Relaxed structures: In0.375Al0.625P/In0.0625Al0.9375As on GaAs(110)

Each layer is strained to the substrate's lattice, and an alloy is one quasirandom cell.

A superlattice of the two layers (Al50As32In14P32), relaxed in r2SCAN:
128
Lattice="7.9917 0 0 0 11.302 0 0 0 31.98" pbc="T T T"
P 1.998 4.146 0.878
In 4.017 5.639 1.021
In 7.968 5.638 0.974
P 2.101 9.806 1.026
P 5.89 9.779 0.986
Al 4.013 11.218 1.017
In 7.976 11.229 1.03
P 5.992 4.05 1.058
P 7.989 7.231 2.944
P 4.099 1.239 2.996
In 2.034 2.721 2.954
Al 5.959 2.725 3.034
Al 2.03 8.489 3.016
Al 5.967 8.483 2.983
P 7.894 1.361 3.113
P 4.005 7.124 3.086
P 2.102 4.319 4.906
In 7.948 5.662 4.938
P 5.996 9.843 4.943
P 5.874 4.146 4.964
Al 4.025 5.666 4.955
P 1.998 9.898 4.96
Al 4.028 11.2 4.962
Al 7.96 11.212 4.964
P 7.892 1.353 6.823
P 4.007 7.116 6.83
P 4.096 1.24 6.93
In 2.031 2.73 6.866
Al 5.96 2.729 6.899
P 7.984 7.226 6.93
Al 2.029 8.485 6.9
Al 5.966 8.474 6.894
P 5.988 4.024 8.901
P 1.994 4.197 8.9
In 4.032 5.66 8.923
In 7.947 5.659 8.922
P 5.882 9.74 8.901
P 2.106 9.791 8.901
Al 4.026 11.197 8.904
In 7.962 11.2 8.902
P 4.097 1.224 10.887
In 2.031 2.712 10.92
Al 5.96 2.716 10.893
P 7.984 7.238 10.908
Al 2.029 8.496 10.91
Al 5.967 8.488 10.917
P 7.89 1.336 10.99
P 4.008 7.133 11.007
P 5.873 4.158 12.802
P 2.102 4.329 12.849
Al 4.025 5.665 12.871
In 7.948 5.659 12.892
P 5.996 9.835 12.881
P 1.997 9.889 12.863
Al 4.028 11.201 12.871
Al 7.96 11.215 12.869
P 7.895 1.422 14.683
Al 5.961 2.784 14.744
P 4.098 1.303 14.803
In 2.033 2.788 14.832
P 4.004 7.052 14.805
Al 2.028 8.435 14.775
Al 5.969 8.427 14.809
P 7.99 7.162 14.941
Al 4.015 0.026 16.797
In 7.975 0.025 16.781
As 5.995 4.251 16.751
Al 4.016 5.719 16.783
Al 7.971 5.729 16.826
As 2.102 9.83 16.79
As 5.89 9.8 16.83
As 1.997 4.348 16.923
As 3.997 1.451 18.812
Al 5.979 2.901 18.82
As 4.003 7.075 18.838
Al 2.013 8.498 18.841
As 0.001 1.529 18.901
Al 2.016 2.899 18.885
As 7.986 7.1 18.862
Al 5.981 8.497 18.88
Al 0.002 0.049 20.84
Al 3.995 0.053 20.843
As 5.984 4.288 20.845
Al 3.997 5.692 20.847
As 2 9.927 20.847
As 2.009 4.293 20.888
Al 0 5.693 20.867
As 5.993 9.937 20.866
As 0.001 1.53 22.773
As 3.996 1.443 22.875
Al 2.016 2.887 22.881
Al 5.976 2.889 22.862
As 3.998 7.079 22.853
As 7.991 7.104 22.873
Al 2.013 8.502 22.857
Al 5.98 8.503 22.863
Al 3.997 0.043 24.9
In 7.991 0.048 24.9
As 1.998 4.278 24.898
As 5.994 4.271 24.901
Al 3.998 5.691 24.88
Al 7.99 5.695 24.882
As 2.095 9.834 24.904
As 5.896 9.836 24.904
As 3.996 1.46 26.914
Al 2.016 2.902 26.928
As 3.998 7.061 26.914
As 7.99 7.088 26.898
Al 2.013 8.486 26.943
Al 5.98 8.488 26.937
As 0.001 1.546 27.016
Al 5.976 2.904 26.953
Al 0.001 0.045 28.929
Al 3.996 0.05 28.927
As 2.008 4.28 28.948
Al 3.997 5.686 28.926
Al 7.991 5.691 28.912
As 2.001 9.934 28.939
As 5.992 9.942 28.92
As 5.984 4.274 29
As 7.989 7.179 30.848
As 0 1.464 30.902
Al 2.018 2.833 30.929
As 4 7.147 30.866
Al 5.978 8.552 30.945
As 3.996 1.38 30.993
Al 5.976 2.832 31.008
Al 2.016 8.554 30.982
